Relaxed crystal structures

Zr4PdCu3 (Cm), relaxed in r2SCAN:
{"group": "Cm", "cell": {"a": 6.672, "b": 8.359, "c": 5.249, "beta": 103.34}, "sites": [["Zr", "2a", 0, 0, 0], ["Zr", "2a", 0.4921, 0, 0.0262], ["Zr", "4b", 0.1263, 0.2807, 0.6046], ["Pd", "2a", 0.8846, 0, 0.4584], ["Cu", "2a", 0.3041, 0, 0.47], ["Cu", "4b", 0.2805, 0.2459, 0.1558]]}

Zr4PdCu3 (Pmm2), relaxed in r2SCAN:
{"group": "Pmm2", "cell": {"a": 3.306, "b": 4.178, "c": 10.377}, "sites": [["Pd", "1a", 0, 0, 0.08], ["Cu", "1b", 0, 0.5, 0.922], ["Cu", "1c", 0.5, 0, 0.5758], ["Cu", "1d", 0.5, 0.5, 0.4284], ["Zr", "1a", 0, 0, 0.3625], ["Zr", "1b", 0, 0.5, 0.6497], ["Zr", "1c", 0.5, 0, 0.8511], ["Zr", "1d", 0.5, 0.5, 0.1496]]}

Zr3TiCu2 (P4mm), relaxed in r2SCAN:
{"group": "P4mm", "cell": {"a": 3.149, "c": 11.044}, "sites": [["Zr", "1a", 0, 0, 0], ["Zr", "1a", 0, 0, 0.3218], ["Zr", "1b", 0.5, 0.5, 0.5228], ["Ti", "1b", 0.5, 0.5, 0.8218], ["Cu", "1a", 0, 0, 0.6946], ["Cu", "1b", 0.5, 0.5, 0.1614]]}

Zr3TiCu2 (Fd-3m), relaxed in r2SCAN:
{"group": "Fd-3m", "origin": 2, "cell": {"a": 12.02}, "sites": [["Zr", "48f", 0.3155, 0.125, 0.125], ["Ti", "16d", 0.5, 0.5, 0.5], ["Cu", "32e", 0.2964, 0.2964, 0.2964]]}

ZrCoCu (Cmcm), relaxed in r2SCAN:
{"group": "Cmcm", "cell": {"a": 3.949, "b": 8.858, "c": 4.962}, "sites": [["Zr", "4c", 0, 0.2953, 0.25], ["Co", "4c", 0, 0.5969, 0.25], ["Cu", "4a", 0, 0, 0]]}

Zr4IrCu (I422), relaxed in r2SCAN:
{"group": "I422", "cell": {"a": 6.612, "c": 5.344}, "sites": [["Zr", "8j", 0.1629, 0.6629, 0.25], ["Ir", "2a", 0, 0, 0], ["Cu", "2b", 0, 0, 0.5]]}

Zr4CuP (P4/mcc), relaxed in r2SCAN:
{"group": "P4/mcc", "cell": {"a": 6.499, "c": 5.355}, "sites": [["Zr", "8m", 0.1599, 0.3465, 0], ["Cu", "2a", 0, 0, 0.25], ["P", "2c", 0.5, 0.5, 0.25]]}

ZrCoCu (Imma), relaxed in r2SCAN:
{"group": "Imma", "cell": {"a": 4.98, "b": 4.919, "c": 7.045}, "sites": [["Zr", "4e", 0, 0.25, 0.6325], ["Co", "4a", 0, 0, 0], ["Cu", "4c", 0.25, 0.25, 0.25]]}
